Relaxed point defects in Cd3Mg2Se5 (Cmc21)

Each is one defect in a periodic cell, named by the atoms that it adds and removes. Nearby atoms may have rearranged, and its site needn't be the most stable one. Unless it was free, the lattice is the bulk crystal's, which may come from another functional.

One Se vacancy (Cd18Mg12Se29, charge -2), relaxed in r2SCAN+rVV10:
59
Lattice="0 7.3897 -6.9525 -10.6749 3.6948 0 0 7.3897 13.905" pbc="T T T"
Se -2.202 6.313 -4.353
Se -8.53 9.852 -4.417
Se -4.281 10.136 -4.169
Mg -2.19 8.773 -3.505
Cd -0.032 5.037 -3.449
Cd -6.344 8.674 -3.343
Se -8.421 12.212 -1.127
Se -8.624 4.802 -1.017
Se -2.118 8.559 -0.946
Se -10.655 8.698 -0.792
Se -4.35 5.047 -0.709
Se -6.463 8.352 -0.714
Cd -4.35 9.783 -0.056
Cd -10.573 13.468 -0.141
Cd -10.653 6.139 -0.024
Mg -2.151 6.161 -0.002
Mg -8.425 9.825 -0.023
Cd -4.302 2.547 0.144
Cd -6.66 5.711 0.869
Se -10.624 6.101 2.642
Se -2.11 6.196 2.553
Se -8.268 9.747 2.577
Se -4.116 9.907 2.595
Se -10.56 13.452 2.566
Se -6.466 13.526 2.666
Mg -8.319 4.964 3.132
Cd -4.759 5.68 3.406
Mg -2.062 8.61 3.36
Cd -10.573 8.673 3.361
Mg -8.493 12.156 3.44
Cd -4.211 12.37 3.442
Cd -10.662 15.974 3.437
Cd -5.992 8.143 3.529
Se -2.163 8.524 5.964
Se -8.565 12.253 6.018
Se -4.235 4.901 6.052
Se -0.004 4.947 6.072
Se -0.058 12.33 6.109
Se -4.203 12.351 6.112
Se -6.464 16.064 6.112
Se -6.492 8.675 6.191
Mg -2.157 6.108 6.883
Cd -0.06 9.806 6.932
Mg -8.597 9.856 6.937
Cd -6.422 13.55 6.938
Mg -8.604 17.241 6.912
Cd -6.379 6.138 6.955
Cd -4.265 9.83 6.96
Mg -2.138 13.585 6.985
Se -2.079 6.273 9.47
Se -8.557 9.941 9.495
Se -4.181 9.879 9.625
Se -0.048 9.887 9.59
Se -6.484 13.564 9.578
Cd -6.408 8.668 10.405
Mg -8.603 12.356 10.378
Mg -2.104 8.639 10.473
Cd -4.316 12.383 10.562
Se -2.204 8.595 13.039

One Se vacancy (Cd18Mg12Se29, charge +1, atomic moments summing to 0.3 μB), relaxed in r2SCAN+rVV10:
59
Lattice="0 7.3897 -6.9525 -10.6749 3.6948 0 0 7.3897 13.905" pbc="T T T"
Se -8.491 9.995 -4.416
Se -4.162 9.893 -4.335
Se -2.121 6.212 -4.133
Cd -10.49 8.565 -3.514
Cd -6.376 8.693 -3.492
Mg -2.064 8.743 -3.484
Mg -2.105 6.136 -1.24
Se -8.533 4.857 -0.919
Se -2.118 8.625 -0.912
Se -8.523 12.271 -0.944
Se -4.257 4.925 -0.826
Se -10.619 8.623 -0.845
Se -6.48 8.682 -0.843
Cd -4.254 2.403 -0.034
Cd -0.004 2.413 -0.01
Cd -6.442 6.186 -0.007
Cd -4.284 9.842 0.01
Mg -8.569 9.9 -0.007
Cd -10.625 13.548 0.005
Se -10.638 6.213 2.642
Se -6.345 6.155 2.645
Se -8.672 9.908 2.555
Se -4.23 9.781 2.663
Se -0.006 9.791 2.668
Se -6.455 13.465 2.661
Mg -8.506 5.003 3.449
Cd -4.124 4.98 3.516
Cd -0.234 5.046 3.48
Cd -6.51 8.664 3.484
Mg -8.562 12.286 3.486
Cd -4.237 12.308 3.534
Mg -2.116 8.723 3.559
Cd -0.005 12.317 3.555
Se -8.546 12.222 6.04
Se -4.178 4.971 6.148
Se -0.014 4.976 6.141
Se -2.134 8.518 6.065
Se -6.493 8.652 6.131
Se -6.472 16.015 6.118
Se -4.174 12.334 6.193
Se -0.018 12.346 6.218
Cd -6.424 13.507 6.934
Mg -8.548 17.247 6.935
Mg -2.094 6.147 7.022
Cd -6.407 6.15 6.965
Cd -4.279 9.812 6.955
Mg -8.577 9.851 6.986
Cd -10.66 13.506 6.963
Mg -2.109 13.521 7.124
Se -8.552 9.886 9.547
Se -2.124 6.204 9.568
Se -4.197 9.767 9.604
Se -0.009 9.765 9.616
Se -6.508 13.568 9.583
Cd -6.42 8.589 10.425
Cd -4.414 12.245 10.417
Mg -8.557 12.289 10.428
Mg -2.108 8.583 10.487
Se -2.125 8.481 13.051

One Se vacancy (Cd18Mg12Se29, charge -1, atomic moments summing to 0.5 μB), relaxed in r2SCAN+rVV10:
59
Lattice="0 7.3897 -6.9525 -10.6749 3.6948 0 0 7.3897 13.905" pbc="T T T"
Se -2.196 6.311 -4.357
Se -8.497 9.897 -4.394
Se -4.289 10.114 -4.194
Cd -0.027 5.037 -3.463
Mg -2.177 8.765 -3.506
Cd -6.344 8.634 -3.369
Se -8.438 12.227 -1.078
Se -8.519 4.869 -0.883
Se -2.12 8.575 -0.949
Se -10.667 8.703 -0.801
Se -4.323 5.029 -0.713
Se -6.45 8.424 -0.708
Cd -4.305 9.851 -0.07
Cd -10.593 13.495 -0.111
Cd -10.67 6.148 -0.039
Mg -2.145 6.181 -0.003
Mg -8.469 9.836 -0.019
Cd -4.29 2.508 0.111
Cd -6.523 5.981 0.741
Se -10.627 6.126 2.635
Se -2.175 6.212 2.559
Se -8.336 9.74 2.57
Se -4.177 9.822 2.595
Se -10.57 13.451 2.583
Se -6.461 13.513 2.668
Mg -8.403 4.968 3.248
Cd -4.772 5.524 3.298
Cd -6.149 8.112 3.393
Mg -2.064 8.623 3.391
Cd -10.641 8.683 3.405
Cd -10.655 15.979 3.443
Mg -8.495 12.164 3.451
Cd -4.232 12.307 3.454
Se -4.247 4.954 5.98
Se -2.131 8.548 5.986
Se -8.556 12.237 6.024
Se -0.001 4.962 6.095
Se -6.483 8.634 6.077
Se -4.202 12.333 6.116
Se -0.027 12.342 6.123
Se -6.464 16.046 6.128
Mg -2.158 6.132 6.877
Mg -8.561 9.841 6.939
Cd -4.278 9.806 6.933
Cd -6.421 13.526 6.938
Mg -8.581 17.248 6.935
Cd -6.377 6.147 6.978
Cd -0.018 9.816 6.973
Mg -2.131 13.566 6.978
Se -2.108 6.223 9.47
Se -8.541 9.948 9.514
Se -4.19 9.858 9.603
Se -0.014 9.865 9.639
Se -6.475 13.544 9.589
Mg -2.113 8.611 10.443
Cd -6.405 8.653 10.425
Mg -8.564 12.347 10.468
Cd -4.301 12.36 10.542
Se -2.182 8.576 13.018

One Mg vacancy (Cd18Mg11Se30, charge -2), relaxed in r2SCAN+rVV10:
59
Lattice="0 7.3897 -6.9525 -10.6749 3.6948 0 0 7.3897 13.905" pbc="T T T"
Se -2.123 6.224 -4.397
Se -8.553 9.907 -4.384
Se -4.198 9.83 -4.303
Mg -2.11 8.619 -3.401
Cd -6.398 8.662 -3.44
Cd -0.006 4.97 -3.318
Se -8.556 4.864 -0.9
Se -2.147 8.363 -0.892
Se -8.563 12.232 -0.905
Se -6.489 8.636 -0.795
Se -4.027 5.073 -0.739
Se -0.145 5.051 -0.742
Cd -6.316 6.064 -0.055
Cd -4.166 9.749 -0.086
Cd -0.137 9.758 -0.08
Cd -4.241 2.6 -0.025
Cd -10.664 6.277 -0.012
Mg -8.649 9.794 -0.032
Se -2.127 6.227 2.412
Se -6.458 6.095 2.639
Se -4.191 9.812 2.62
Se -0.013 9.807 2.632
Se -8.556 9.901 2.562
Se -6.472 13.528 2.644
Se 0.001 2.425 2.669
Cd -4.146 4.995 3.449
Mg -2.112 8.514 3.433
Cd -6.415 8.611 3.417
Mg -8.578 12.294 3.439
Cd -4.252 12.304 3.447
Mg -8.564 4.924 3.48
Cd -0.115 4.982 3.451
Cd -0.003 12.31 3.458
Se -2.127 8.551 6.027
Se -8.535 12.251 6.024
Se -4.21 4.931 6.133
Se -10.668 8.64 6.145
Se -6.465 8.645 6.104
Se -4.193 12.35 6.11
Se -0.002 12.357 6.124
Se -6.452 16.058 6.142
Cd -6.432 6.112 6.924
Mg -2.113 6.146 6.927
Mg -8.566 9.847 6.938
Cd -4.255 9.834 6.956
Cd -0.001 9.837 6.966
Cd -6.403 13.542 6.969
Mg -2.108 13.588 6.972
Mg -8.565 17.26 6.963
Se -2.129 6.246 9.506
Se -8.538 9.933 9.511
Se -4.195 9.859 9.608
Se -10.668 13.534 9.619
Se -6.452 13.518 9.615
Cd -6.398 8.65 10.443
Mg -2.103 8.636 10.454
Mg -8.558 12.33 10.45
Cd -4.229 12.367 10.59
Se -2.126 8.575 13.003

One interstitial Se atom (Cd18Mg12Se31, charge -2), loosely relaxed in r2SCAN+rVV10:
61
Lattice="0 7.3897 -6.9525 -10.6749 3.6948 0 0 7.3897 13.905" pbc="T T T"
Se -2.169 6.245 -4.414
Se -4.322 9.643 -4.364
Se -8.583 9.947 -4.405
Cd -0.038 4.935 -3.533
Mg -2.145 8.644 -3.5
Cd -6.534 8.601 -3.401
Se -8.516 4.873 -0.967
Se -2.183 8.571 -0.979
Se -8.501 12.262 -0.971
Se -0.014 4.906 -0.912
Se -4.117 5.05 -0.795
Se -6.613 8.678 -0.777
Cd -4.305 2.531 -0.046
Cd -10.673 6.134 -0.031
Cd -6.377 6.165 0
Cd -4.324 9.707 0.038
Cd -0.001 9.82 0.151
Mg -8.722 9.932 0.248
Mg -1.953 6.253 0.264
Se -10.649 11.102 1.627
Se -0.063 2.486 2.612
Se -6.537 6.01 2.626
Se -3.936 9.728 2.655
Se -6.523 13.427 2.707
Se -2.555 5.935 2.794
Se -8.041 9.646 2.767
Se -10.595 14.042 2.833
Mg -8.763 12.159 3.224
Mg -1.765 8.461 3.257
Cd -10.636 8.809 3.334
Cd -4.24 12.245 3.378
Mg -8.664 4.96 3.466
Cd -5.98 8.396 3.631
Cd -0.017 12.777 3.566
Cd -4.563 4.633 3.676
Se -2.07 8.528 5.901
Se -8.567 12.232 5.88
Se -10.644 8.628 6.047
Se -4.198 12.332 6.061
Se -6.487 16.047 6.053
Se -6.368 8.614 6.249
Se -0.018 12.467 6.214
Se -4.223 4.869 6.281
Mg -8.557 9.854 6.834
Cd -6.454 13.5 6.831
Cd -10.656 13.556 6.805
Mg -2.061 6.147 6.857
Cd -4.132 9.824 6.936
Mg -2.173 13.607 6.946
Cd -6.428 6.091 7.018
Mg -8.537 17.287 6.952
Se -2.228 6.364 9.437
Se -8.484 10.054 9.415
Se -0.019 9.819 9.5
Se -6.485 13.544 9.51
Se -4.255 9.896 9.598
Cd -6.475 8.585 10.331
Mg -2.155 8.711 10.391
Mg -8.562 12.388 10.379
Cd -4.296 12.398 10.479
Se -2.173 8.587 12.949

One interstitial Se atom (Cd18Mg12Se31, charge -1, atomic moments summing to 0.7 μB), relaxed in r2SCAN+rVV10:
61
Lattice="0 7.3897 -6.9525 -10.6749 3.6948 0 0 7.3897 13.905" pbc="T T T"
Se -2.146 6.216 -4.42
Se -4.296 9.62 -4.381
Se -8.572 9.93 -4.408
Cd -0.021 4.931 -3.508
Mg -2.126 8.611 -3.526
Cd -6.521 8.594 -3.407
Se -8.524 4.869 -0.952
Se -2.194 8.61 -0.996
Se -8.54 12.284 -0.951
Se -0.026 4.93 -0.87
Se -4.141 5.051 -0.809
Se -6.622 8.691 -0.777
Cd -4.294 2.526 -0.065
Cd 0.001 2.44 -0.031
Cd -6.398 6.172 -0.006
Cd -4.344 9.741 0.026
Cd -0.034 9.895 0.043
Mg -2.009 6.274 0.164
Mg -8.73 9.95 0.215
Se -0.048 7.521 1.661
Se -0.021 2.433 2.62
Se -6.455 5.993 2.637
Se -4.003 9.734 2.648
Se -2.417 5.921 2.74
Se -8.152 9.638 2.745
Se -6.52 13.422 2.699
Se -10.586 13.994 2.768
Mg -1.84 8.504 3.308
Mg -8.723 12.164 3.297
Cd -10.61 8.69 3.401
Cd -4.248 12.252 3.416
Mg -8.604 4.931 3.463
Cd -0.007 12.771 3.522
Cd -4.463 4.599 3.639
Cd -6.053 8.403 3.622
Se -2.085 8.543 5.915
Se -8.559 12.244 5.91
Se -10.656 8.69 6.082
Se -4.2 12.337 6.079
Se -6.485 16.051 6.063
Se -4.233 4.895 6.239
Se -6.383 8.621 6.235
Se -0.013 12.426 6.157
Cd -10.66 13.54 6.848
Mg -2.101 6.175 6.878
Mg -8.534 9.876 6.863
Cd -6.442 13.521 6.86
Mg -2.15 13.59 6.936
Mg -8.55 17.271 6.943
Cd -6.439 6.106 7.019
Cd -4.153 9.837 6.95
Se -2.234 6.343 9.448
Se -8.467 10.039 9.43
Se -0.011 9.816 9.529
Se -6.479 13.534 9.528
Se -4.247 9.876 9.603
Cd -6.455 8.578 10.355
Mg -2.147 8.698 10.404
Mg -8.554 12.378 10.396
Cd -4.284 12.384 10.459
Se -2.161 8.58 12.958

One interstitial Mg atom (Cd18Mg13Se30, charge +2), relaxed in r2SCAN+rVV10:
61
Lattice="0 7.3897 -6.9525 -10.6749 3.6948 0 0 7.3897 13.905" pbc="T T T"
Se -2.136 6.207 -4.399
Se -8.531 9.92 -4.339
Se -4.172 9.823 -4.245
Cd -0.012 4.894 -3.558
Mg -2.037 8.601 -3.557
Cd -6.402 8.658 -3.431
Se -1.875 8.445 -0.986
Se -0.126 4.829 -0.886
Se -8.509 4.852 -0.903
Se -4.261 4.974 -0.799
Se -8.386 12.207 -0.807
Se -6.442 8.78 -0.709
Cd -3.954 9.673 -0.209
Mg -8.788 9.732 -0.128
Cd -4.279 2.461 0.04
Cd -10.666 6.035 0.018
Mg -2.143 6.092 0.012
Cd -6.443 6.18 0.034
Cd -10.548 13.572 0.032
Mg -6.332 11.105 1.134
Se -4.302 9.927 2.507
Se -8.46 10.002 2.453
Se -6.45 13.429 2.548
Se -2.129 6.268 2.571
Se -10.585 6.142 2.675
Se -6.436 6.108 2.692
Se -0.043 9.868 2.661
Mg -2.156 8.671 3.437
Mg -8.517 4.898 3.538
Cd -4.217 4.93 3.512
Cd -0.021 4.948 3.455
Cd -6.42 8.574 3.488
Mg -8.632 12.379 3.513
Cd -10.654 16.073 3.539
Cd -4.141 12.432 3.552
Se -2.16 8.536 5.981
Se -8.551 12.294 6.038
Se -10.665 8.668 6.097
Se -6.455 8.905 6.079
Se -4.219 12.382 6.148
Se -6.467 16.026 6.13
Se -4.28 4.908 6.22
Se -10.67 16.065 6.173
Cd -6.377 6.489 6.825
Mg -2.117 6.161 6.945
Cd -0.037 9.842 6.939
Mg -8.626 9.938 6.979
Cd -4.157 9.903 7.001
Cd -6.432 13.549 7.019
Mg -2.112 13.566 6.959
Mg -8.545 17.247 6.989
Se -2.08 6.267 9.495
Se -8.515 9.898 9.522
Se -4.186 9.816 9.622
Se -10.654 13.465 9.586
Se -6.457 13.547 9.66
Mg -8.541 12.301 10.44
Mg -2.083 8.639 10.469
Cd -6.389 8.67 10.457
Cd -4.252 12.333 10.456
Se -2.166 8.558 13.019

Se in place of one Mg atom (Cd18Mg11Se31, charge +2), relaxed in r2SCAN+rVV10:
60
Lattice="0 7.3897 -6.9525 -10.6749 3.6948 0 0 7.3897 13.905" pbc="T T T"
Se -2.12 6.226 -4.411
Se -8.537 9.934 -4.391
Se -4.192 9.814 -4.284
Cd -10.666 8.612 -3.613
Cd -6.426 8.623 -3.515
Mg -2.101 8.589 -3.528
Se -8.506 4.862 -0.927
Se -10.669 8.609 -0.854
Se -2.144 8.604 -0.886
Se -6.522 8.654 -0.864
Se -8.539 12.255 -0.933
Se -4.187 4.941 -0.839
Cd -4.231 2.318 0.039
Cd -10.667 6.02 0.043
Cd -6.468 6.2 0.039
Se -2.12 6.165 -0.012
Mg -8.548 9.919 0.035
Cd -4.386 9.876 0.049
Cd -10.565 13.585 0.064
Se -2.136 6.208 2.583
Se -8.533 9.946 2.567
Se -6.463 13.511 2.64
Se -10.674 6.117 2.677
Se -6.477 6.163 2.653
Se -4.218 9.838 2.653
Se -10.654 13.519 2.677
Mg -8.552 4.92 3.471
Cd -4.349 4.903 3.489
Cd -10.568 8.606 3.5
Cd -6.413 8.666 3.52
Mg -2.108 8.712 3.475
Mg -8.542 12.332 3.51
Cd -4.256 12.357 3.494
Cd -10.668 16.045 3.498
Se -2.141 8.534 6.012
Se -4.184 4.944 6.102
Se -0.026 4.967 6.122
Se -6.48 8.641 6.143
Se -8.538 12.248 6.054
Se -4.212 12.334 6.134
Se -10.66 16.038 6.148
Se -6.46 16.062 6.114
Cd -4.263 9.827 6.947
Cd -0.006 9.82 6.938
Cd -6.415 13.537 6.942
Mg -2.107 13.52 6.918
Mg -8.561 17.243 6.95
Cd -6.402 6.142 6.958
Mg -2.118 6.174 6.978
Mg -8.568 9.862 6.958
Se -2.126 6.216 9.519
Se -8.546 9.911 9.511
Se -4.2 9.799 9.606
Se -10.668 13.487 9.605
Se -6.462 13.515 9.605
Cd -4.244 12.312 10.288
Cd -6.429 8.624 10.409
Mg -2.102 8.601 10.409
Mg -8.554 12.292 10.404
Se -2.111 8.532 12.973

Se in place of one Mg atom (Cd18Mg11Se31, charge -2), relaxed in r2SCAN+rVV10:
60
Lattice="0 7.3897 -6.9525 -10.6749 3.6948 0 0 7.3897 13.905" pbc="T T T"
Se -2.377 6.301 -4.508
Se -8.57 9.935 -4.377
Se -4.274 9.882 -4.268
Cd -0.186 5.2 -3.5
Mg -2.217 8.62 -3.387
Cd -6.447 8.677 -3.353
Se -9.698 7.693 -1.076
Se -0.524 5.965 -0.951
Se -8.454 4.641 -0.874
Se -2.137 8.478 -0.872
Se -8.472 12.313 -0.875
Se -4.094 5.093 -0.741
Se -6.406 8.735 -0.723
Cd -0.054 9.802 -0.091
Mg -8.702 9.867 -0.068
Cd -4.32 2.639 0.024
Cd -6.371 6.134 -0.042
Cd -4.161 9.825 -0.006
Cd -0.045 2.024 0.225
Se -2.184 6.25 2.397
Se -8.622 9.929 2.525
Se -6.504 6.14 2.648
Se -0.047 9.847 2.623
Se -4.224 9.85 2.67
Se -6.526 13.582 2.65
Se -0.061 2.4 2.805
Cd -0.164 5.027 3.433
Mg -2.138 8.54 3.419
Cd -6.477 8.658 3.404
Mg -8.621 12.318 3.424
Cd -4.308 12.361 3.423
Mg -8.572 4.931 3.526
Cd -4.199 5.046 3.474
Cd -0.024 12.35 3.454
Se -2.177 8.549 6.005
Se -8.592 12.274 6.009
Se -4.189 4.979 6.149
Se -0.005 4.981 6.127
Se -6.514 8.7 6.091
Se -4.285 12.309 6.075
Se -0.061 12.361 6.125
Se -6.432 15.981 6.144
Cd -6.376 6.199 6.944
Mg -2.106 6.174 6.949
Cd -0.069 9.83 6.95
Mg -2.223 13.554 6.88
Cd -4.29 9.821 6.956
Mg -8.604 9.892 6.957
Cd -6.453 13.496 7.017
Mg -8.548 17.091 6.994
Se -2.162 6.288 9.52
Se -8.608 10.037 9.522
Se -4.282 9.874 9.604
Se -0.114 9.956 9.58
Se -6.571 13.557 9.655
Mg -2.162 8.695 10.427
Cd -6.502 8.706 10.452
Mg -8.712 12.456 10.527
Cd -4.374 12.357 10.606
Se -2.253 8.553 12.978

Se in place of one Mg atom (Cd18Mg11Se31, charge -4), loosely relaxed in r2SCAN+rVV10:
60
Lattice="0 7.3897 -6.9525 -10.6749 3.6948 0 0 7.3897 13.905" pbc="T T T"
Se -8.44 10.022 -4.581
Se -2.26 6.287 -4.403
Se -4.352 9.701 -4.256
Cd -0.056 5.05 -3.815
Mg -2.187 8.67 -3.304
Cd -4.3 4.963 -3.219
Cd -6.663 8.568 -3.205
Se -9.261 7.79 -1.976
Se -8.619 12.082 -0.891
Se -8.606 4.732 -0.796
Se -2.132 8.387 -0.802
Se -4.122 5.087 -0.646
Se -6.372 8.684 -0.561
Cd -0.11 2.847 -0.065
Cd -0.088 9.805 -0.106
Cd -4.24 2.591 0.028
Cd -6.46 6.065 -0.029
Mg -8.895 9.565 -0.041
Cd -4.111 9.73 0.102
Se -0.678 5.367 0.438
Se -0.003 9.861 2.645
Se -8.414 9.952 2.591
Se -0.07 2.283 2.691
Se -6.551 6.165 2.705
Se -6.535 13.621 2.693
Se -4.213 9.91 2.772
Cd -0.087 4.955 3.019
Cd -0.069 12.447 3.332
Mg -8.584 12.3 3.449
Cd -4.236 12.463 3.389
Mg -8.624 4.908 3.501
Mg -2.131 8.724 3.55
Cd -4.5 4.772 3.601
Se -2.347 6.245 3.565
Cd -6.394 8.647 3.584
Se -8.498 12.241 6.011
Se -0.034 12.406 6.037
Se -10.566 8.614 6.051
Se -2.208 8.741 6.11
Se -4.176 12.434 6.075
Se -6.385 16 6.078
Mg -2.152 6.153 6.248
Se -4.376 4.859 6.295
Se -6.496 8.648 6.256
Cd -10.644 13.562 6.786
Mg -8.497 17.154 6.838
Mg -2.097 13.681 6.945
Cd -6.583 6.066 6.987
Mg -8.627 9.872 7.041
Cd -4.323 9.964 7.019
Cd -6.399 13.539 6.997
Se -2.18 6.252 9.222
Se -0.172 9.779 9.363
Se -8.622 10.197 9.59
Se -6.458 13.5 9.62
Se -4.275 9.89 9.653
Mg -2.179 8.563 10.32
Cd -6.562 8.773 10.386
Mg -8.721 12.809 10.669
Se -2.127 8.637 12.905

Se in place of one Mg atom (Cd18Mg11Se31, charge +1, atomic moments summing to 0.6 μB), loosely relaxed in r2SCAN+rVV10:
60
Lattice="0 7.3897 -6.9525 -10.6749 3.6948 0 0 7.3897 13.905" pbc="T T T"
Se -2.072 6.196 -4.39
Se -8.548 9.91 -4.389
Se -4.198 9.859 -4.319
Mg -2.107 8.603 -3.611
Cd -6.41 8.652 -3.512
Cd -10.631 8.595 -3.413
Se -4.343 4.981 -0.967
Se -2.24 8.701 -0.995
Se -8.517 4.817 -0.932
Se -6.491 8.659 -0.858
Se -8.542 12.216 -0.911
Se -10.618 8.577 -0.771
Se -2.433 6.346 -0.218
Cd -4.209 2.378 0.009
Cd -10.635 6.068 0.038
Mg -8.564 9.851 0.041
Cd -6.532 6.208 0.062
Cd -4.41 9.932 0.087
Cd -10.591 13.523 0.063
Se -2.032 6.19 2.637
Se -8.502 9.921 2.585
Se -10.634 6.087 2.685
Se -6.445 6.131 2.675
Se -4.18 9.82 2.687
Se -10.665 13.499 2.682
Se -6.46 13.504 2.66
Mg -8.527 4.89 3.487
Cd -4.209 4.978 3.475
Cd -10.578 8.591 3.51
Cd -6.393 8.64 3.514
Mg -2.088 8.605 3.496
Mg -8.548 12.306 3.497
Cd -4.241 12.343 3.504
Cd -10.669 16.029 3.482
Se -2.12 8.541 6.046
Se -8.545 12.242 6.046
Se -4.212 4.984 6.119
Se -6.484 8.645 6.148
Se -10.653 16.037 6.131
Se -6.44 16.069 6.108
Se -0.014 4.925 6.158
Se -4.196 12.334 6.151
Cd -4.255 9.811 6.943
Cd -6.419 13.541 6.916
Mg -2.086 13.526 6.946
Cd -6.433 6.146 6.971
Mg -2.11 6.162 6.967
Mg -8.577 9.855 6.96
Cd -10.671 13.53 6.96
Mg -8.553 17.222 6.962
Se -2.124 6.218 9.519
Se -8.544 9.916 9.512
Se -4.193 9.785 9.598
Se -10.664 13.5 9.612
Se -6.486 13.541 9.571
Cd -4.259 12.325 10.2
Cd -6.427 8.627 10.406
Mg -2.085 8.603 10.422
Mg -8.557 12.302 10.412
Se -2.099 8.534 12.987

Se in place of one Mg atom (Cd18Mg11Se31, charge -1, atomic moments summing to 0.6 μB), loosely relaxed in r2SCAN+rVV10:
60
Lattice="0 7.3897 -6.9525 -10.6749 3.6948 0 0 7.3897 13.905" pbc="T T T"
Se -8.558 9.936 -4.413
Se -2.191 6.217 -4.342
Se -4.247 9.797 -4.303
Cd -0.034 4.888 -3.659
Mg -2.149 8.623 -3.416
Cd -6.45 8.669 -3.377
Se -10.159 8.113 -1.088
Se -8.567 4.777 -0.927
Se -2.149 8.719 -0.88
Se -8.517 12.343 -0.94
Se -4.156 5.083 -0.723
Se -6.559 8.729 -0.748
Se -0.88 6.317 -0.321
Cd -6.43 6.145 -0.075
Cd -4.367 2.612 -0.011
Cd -4.335 9.844 0.021
Mg -8.766 9.983 0.013
Cd -10.664 13.614 -0.026
Cd -0.114 2.134 0.095
Se -2.171 6.223 2.453
Se -6.497 6.124 2.611
Se -8.566 9.917 2.568
Se -6.473 13.521 2.62
Se -0.043 2.435 2.697
Se -4.217 9.829 2.671
Se -0.004 9.825 2.65
Cd -4.249 4.95 3.409
Cd -0.096 5.012 3.449
Cd -6.436 8.617 3.442
Mg -2.117 8.561 3.41
Mg -8.568 12.31 3.447
Mg -8.581 4.944 3.46
Cd -4.273 12.329 3.478
Cd -0.023 12.333 3.485
Se -2.171 8.542 5.986
Se -8.525 12.272 6.012
Se -4.198 4.958 6.081
Se -10.662 8.739 6.115
Se -6.479 8.681 6.106
Se -4.236 12.331 6.128
Se -6.484 16.008 6.11
Se -0.053 12.354 6.153
Cd -6.369 6.173 6.917
Mg -2.127 6.165 6.928
Cd -0.031 9.798 6.876
Mg -8.558 9.894 6.943
Mg -8.568 17.192 6.938
Cd -4.264 9.83 6.957
Cd -6.416 13.534 7.008
Mg -2.176 13.538 7.004
Se -2.153 6.222 9.497
Se -0.042 9.728 9.526
Se -8.558 9.915 9.506
Se -4.221 9.854 9.604
Se -6.501 13.542 9.646
Cd -6.422 8.634 10.417
Mg -2.154 8.602 10.435
Mg -8.593 12.304 10.426
Cd -4.327 12.324 10.613
Se -2.298 8.506 12.991

Se in place of one Mg atom (Cd18Mg11Se31, charge -3, atomic moments summing to 0.6 μB), relaxed in r2SCAN+rVV10:
60
Lattice="0 7.3897 -6.9525 -10.6749 3.6948 0 0 7.3897 13.905" pbc="T T T"
Se -8.489 9.952 -4.537
Se -2.332 6.297 -4.416
Se -4.297 9.741 -4.272
Cd -0.149 5.058 -3.808
Cd -6.564 8.632 -3.265
Mg -2.2 8.627 -3.26
Cd -4.357 4.961 -3.22
Se -9.506 7.928 -1.777
Se -8.592 12.121 -0.867
Se -8.597 4.769 -0.78
Se -2.121 8.343 -0.762
Se -4.11 5.093 -0.651
Se -6.401 8.703 -0.629
Cd -0.093 9.805 -0.094
Cd -4.265 2.591 0.002
Cd -6.428 6.1 -0.027
Mg -8.813 9.675 0.043
Cd -4.116 9.742 0.045
Cd -0.11 2.619 0.054
Se -0.636 5.251 0.449
Se -8.389 9.974 2.623
Se -10.656 13.587 2.635
Se -6.554 6.166 2.69
Se -4.209 9.91 2.715
Se -6.511 13.621 2.688
Se -0.054 2.231 2.76
Cd -10.618 8.57 3.155
Se -2.238 6.231 3.309
Cd -4.214 12.46 3.388
Cd -0.094 12.467 3.351
Cd -4.444 4.831 3.53
Mg -8.582 4.855 3.527
Mg -2.11 8.729 3.476
Mg -8.572 12.342 3.464
Cd -6.354 8.644 3.587
Se -10.554 8.609 6.028
Se -2.215 8.719 6.037
Se -8.515 12.256 6.023
Mg -2.119 6.157 6.147
Se -4.224 12.415 6.074
Se -0.061 12.408 6.055
Se -6.42 16.019 6.09
Se -4.33 4.878 6.211
Se -6.5 8.652 6.245
Cd -10.671 13.554 6.797
Mg -2.152 13.648 6.936
Mg -8.535 17.167 6.858
Cd -6.522 6.086 6.991
Mg -8.618 9.89 7.039
Cd -4.317 9.942 7.012
Cd -6.423 13.558 7.019
Se -2.179 6.266 9.199
Se -0.176 9.814 9.393
Se -4.28 9.899 9.647
Se -8.628 10.187 9.592
Se -6.527 13.539 9.662
Mg -2.19 8.563 10.319
Cd -6.558 8.769 10.39
Mg -8.762 12.737 10.66
Se -2.164 8.61 12.908

Mg in place of one Se atom (Cd18Mg13Se29, charge +2), relaxed in r2SCAN+rVV10:
60
Lattice="0 7.3897 -6.9525 -10.6749 3.6948 0 0 7.3897 13.905" pbc="T T T"
Se -2.155 6.337 -4.311
Se -8.517 9.925 -4.338
Se -4.298 10.183 -4.134
Cd -0.028 4.923 -3.53
Cd -6.343 8.737 -3.405
Mg -2.256 8.765 -3.43
Mg -8.919 12.148 -3.256
Cd -6.583 6.014 -1.234
Se -8.75 4.703 -1.008
Se -2.184 8.535 -0.851
Se -10.475 8.578 -0.858
Se -8.517 12.183 -0.786
Se -4.173 5.076 -0.675
Se -6.28 8.572 -0.625
Mg -1.829 6.103 -0.078
Cd -4.115 10.206 -0.058
Cd -0.087 2.404 0.013
Cd 0 9.819 0.085
Cd -4.32 2.496 0.192
Mg -8.456 9.782 0.169
Mg -4.447 7.334 1.089
Se -2.264 6.259 2.463
Se -4.259 9.695 2.571
Se -0.073 2.451 2.675
Se -8.399 9.686 2.707
Se -10.588 13.432 2.721
Se -6.479 13.455 2.787
Cd -4.871 5.453 3.396
Cd -6.337 7.952 3.447
Cd -0.038 4.981 3.493
Mg -2.072 8.636 3.468
Cd -10.67 15.967 3.531
Mg -8.517 12.133 3.579
Cd -4.264 12.267 3.553
Se -4.282 5.184 6.025
Se -2.188 8.555 6.018
Se -0.094 4.919 6.138
Se -6.519 8.606 6.051
Se -8.586 12.221 6.148
Se -4.227 12.285 6.205
Se -0.057 12.358 6.188
Se -6.457 16.022 6.237
Mg -8.614 9.779 6.924
Cd -0.082 9.833 6.945
Mg -2.135 6.207 6.994
Cd -4.333 9.758 6.991
Cd -6.433 13.485 6.976
Mg -2.163 13.566 7.013
Mg -8.588 17.157 6.999
Cd -6.453 6.224 7.134
Se -8.551 9.817 9.487
Se -2.151 6.151 9.562
Se -0.116 9.802 9.603
Se -4.259 9.795 9.657
Se -6.493 13.54 9.777
Mg -8.714 12.211 10.3
Cd -4.178 12.289 10.437
Cd -6.45 8.596 10.53
Mg -2.183 8.555 10.489
Se -2.258 8.582 13.064
